Relaxed structures: V4NiGa

Films of V4NiGa with (010) faces were cut to different thicknesses. Each has the bulk's composition, and bare surfaces. Indices refer to the conventional cell of the ordered crystal (Cmmm). The in-plane lattice was held at the bulk's, and all atoms relaxed.

V4NiGa (Cmmm), relaxed in PBEsol:
{"group": "Cmmm", "cell": {"a": 3.906, "b": 12.432, "c": 3.104}, "sites": [["Ga", "2c", 0, 0.5, 0.5], ["Ni", "2a", 0, 0, 0], ["V", "4i", 0, 0.3292, 0], ["V", "4j", 0, 0.1641, 0.5]]}

The (010) surface of V4NiGa (Cmmm), 6.2 Å film, relaxed in r2SCAN:
6
Lattice="3.1361 0 0 0 3.9187 0 0 0 17.2456" pbc="T T F"
V 0 0 6.512
V 1.568 1.959 6.652
Ga 1.568 0 8.623
Ni 0 1.959 8.623
V 1.568 1.959 10.593
V 0 0 10.734

The (010) surface of V4NiGa (Cmmm), 6.2 Å film, relaxed in PBEsol:
6
Lattice="3.1041 0 0 0 3.9064 0 0 0 17.2456" pbc="T T F"
V 0 0 6.53
V 1.552 1.953 6.628
Ga 1.552 0 8.623
Ni 0 1.953 8.623
V 1.552 1.953 10.617
V 0 0 10.715

The (010) surface of V4NiGa (Cmmm), 12.4 Å film, relaxed in r2SCAN:
12
Lattice="3.1361 0 0 0 3.9187 0 0 0 23.4612" pbc="T T F"
V 0 0 6.486
V 1.568 1.959 6.649
Ga 1.568 0 8.6
Ni 0 1.959 8.599
V 0 0 10.739
V 1.568 1.959 10.651
V 0 1.959 12.723
V 1.568 0 12.811
Ni 0 0 14.862
Ga 1.568 1.959 14.861
V 1.568 0 16.812
V 0 1.959 16.975

The (010) surface of V4NiGa (Cmmm), 12.4 Å film, relaxed in PBEsol:
12
Lattice="3.1041 0 0 0 3.9064 0 0 0 23.4612" pbc="T T F"
V 0 0 6.519
V 1.552 1.953 6.641
Ga 1.552 0 8.617
Ni 0 1.953 8.615
V 0 0 10.745
V 1.552 1.953 10.662
V 0 1.953 12.716
V 1.552 0 12.799
Ni 0 0 14.846
Ga 1.552 1.953 14.844
V 1.552 0 16.82
V 0 1.953 16.942

The (010) surface of V4NiGa (Cmmm), 18.6 Å film, relaxed in r2SCAN:
18
Lattice="3.1361 0 0 0 3.9187 0 0 0 29.6769" pbc="T T F"
V 0 0 6.471
V 1.568 1.959 6.64
Ga 1.568 0 8.588
Ni 0 1.959 8.589
V 1.568 1.959 10.643
V 0 0 10.727
V 0 1.959 12.707
V 1.568 0 12.801
Ni 0 0 14.838
Ga 1.568 1.959 14.838
V 1.568 0 16.876
V 0 1.959 16.969
V 0 0 18.95
V 1.568 1.959 19.034
Ga 1.568 0 21.089
Ni 0 1.959 21.088
V 1.568 1.959 23.037
V 0 0 23.206

The (010) surface of V4NiGa (Cmmm), 18.6 Å film, relaxed in PBEsol:
18
Lattice="3.1041 0 0 0 3.9064 0 0 0 29.6769" pbc="T T F"
V 0 0 6.52
V 1.552 1.953 6.642
Ga 1.552 0 8.619
Ni 0 1.953 8.615
V 0 0 10.746
V 1.552 1.953 10.666
V 0 1.953 12.717
V 1.552 0 12.804
Ni 0 0 14.838
Ga 1.552 1.953 14.838
V 1.552 0 16.873
V 0 1.953 16.96
V 0 0 18.931
V 1.552 1.953 19.011
Ga 1.552 0 21.058
Ni 0 1.953 21.062
V 1.552 1.953 23.035
V 0 0 23.157
